Relaxed crystal structures

TiPt6Cu5 (Cmmm), relaxed in r2SCAN:
{"group": "Cmmm", "cell": {"a": 3.904, "b": 11.707, "c": 7.206}, "sites": [["Ti", "2a", 0, 0, 0], ["Pt", "4l", 0, 0.5, 0.2439], ["Pt", "8n", 0, 0.1668, 0.2521], ["Cu", "2d", 0, 0, 0.5], ["Cu", "4i", 0, 0.3291, 0], ["Cu", "4j", 0, 0.3374, 0.5]]}

TiFeNiAl (F-43m), relaxed in r2SCAN:
{"group": "F-43m", "cell": {"a": 5.848}, "sites": [["Ti", "4b", 0.5, 0.5, 0.5], ["Fe", "4c", 0.25, 0.25, 0.25], ["Ni", "4d", 0.75, 0.75, 0.75], ["Al", "4a", 0, 0, 0]]}

TiFeCoSn (F-43m), relaxed in r2SCAN:
{"group": "F-43m", "cell": {"a": 6.079}, "sites": [["Ti", "4b", 0.5, 0.5, 0.5], ["Fe", "4c", 0.25, 0.25, 0.25], ["Co", "4d", 0.75, 0.75, 0.75], ["Sn", "4a", 0, 0, 0]]}

ScTiMn4 (R3m), relaxed in r2SCAN:
{"group": "R3m", "cell": {"a": 5.222, "c": 11.909}, "sites": [["Sc", "3a", 0, 0, 0], ["Ti", "3a", 0, 0, 0.2475], ["Mn", "3a", 0, 0, 0.626], ["Mn", "9b", 0.1666, 0.8334, 0.4597]]}

HfTiMn4 (R3m), relaxed in r2SCAN:
{"group": "R3m", "cell": {"a": 5.125, "c": 11.758}, "sites": [["Hf", "3a", 0, 0, 0], ["Ti", "3a", 0, 0, 0.2513], ["Mn", "3a", 0, 0, 0.6254], ["Mn", "9b", 0.1663, 0.8337, 0.4586]]}

HfZrTi2Mn8 (R3m), relaxed in r2SCAN:
{"group": "R3m", "cell": {"a": 5.163, "c": 23.665}, "sites": [["Hf", "3a", 0, 0, 0], ["Zr", "3a", 0, 0, 0.5001], ["Ti", "3a", 0, 0, 0.1255], ["Ti", "3a", 0, 0, 0.6261], ["Mn", "3a", 0, 0, 0.3128], ["Mn", "3a", 0, 0, 0.8127], ["Mn", "9b", 0.8336, 0.1664, 0.23], ["Mn", "9b", 0.8338, 0.1662, 0.7288]]}

ScTi3Mn8 (R3m), relaxed in r2SCAN:
{"group": "R3m", "cell": {"a": 5.13, "c": 23.284}, "sites": [["Ti", "3a", 0, 0, 0], ["Sc", "3a", 0, 0, 0.5001], ["Ti", "3a", 0, 0, 0.1228], ["Ti", "3a", 0, 0, 0.6265], ["Mn", "3a", 0, 0, 0.3132], ["Mn", "3a", 0, 0, 0.8129], ["Mn", "9b", 0.8329, 0.1671, 0.2317], ["Mn", "9b", 0.8338, 0.1662, 0.7279]]}

ScTi3Mn8 (R3m), relaxed in PBEsol:
{"group": "R3m", "cell": {"a": 4.733, "c": 23.213}, "sites": [["Ti", "3a", 0, 0, 0], ["Sc", "3a", 0, 0, 0.4996], ["Ti", "3a", 0, 0, 0.124], ["Ti", "3a", 0, 0, 0.6255], ["Mn", "3a", 0, 0, 0.3125], ["Mn", "3a", 0, 0, 0.8121], ["Mn", "9b", 0.8329, 0.1671, 0.2304], ["Mn", "9b", 0.8342, 0.1658, 0.7278]]}

ScTi3Mn8 (Cm), relaxed in r2SCAN:
{"group": "Cm", "cell": {"a": 8.629, "b": 5.119, "c": 8.021, "beta": 90.16}, "sites": [["Sc", "2a", 0, 0, 0], ["Ti", "2a", 0.008, 0, 0.3704], ["Ti", "2a", 0.3183, 0, 0.8555], ["Ti", "2a", 0.3195, 0, 0.504], ["Mn", "2a", 0.4871, 0, 0.1921], ["Mn", "2a", 0.6586, 0, 0.9326], ["Mn", "2a", 0.665, 0, 0.434], ["Mn", "2a", 0.836, 0, 0.6812], ["Mn", "4b", 0.0745, 0.2461, 0.6771], ["Mn", "4b", 0.2498, 0.2449, 0.1871]]}

ScTi3Mn8 (C2/m), relaxed in r2SCAN:
{"group": "C2/m", "cell": {"a": 8.357, "b": 5.154, "c": 16.662, "beta": 90.15}, "sites": [["Sc", "4i", 0.4912, 0, 0.4032], ["Ti", "4i", 0.1811, 0, 0.8482], ["Ti", "4i", 0.1821, 0, 0.6608], ["Ti", "4i", 0.4902, 0, 0.0915], ["Mn", "2a", 0, 0, 0], ["Mn", "2c", 0, 0, 0.5], ["Mn", "4e", 0.25, 0.25, 0], ["Mn", "4f", 0.25, 0.25, 0.5], ["Mn", "4i", 0.1541, 0, 0.3728], ["Mn", "4i", 0.156, 0, 0.1233], ["Mn", "4i", 0.3064, 0, 0.2462], ["Mn", "8j", 0.0486, 0.252, 0.2456]]}
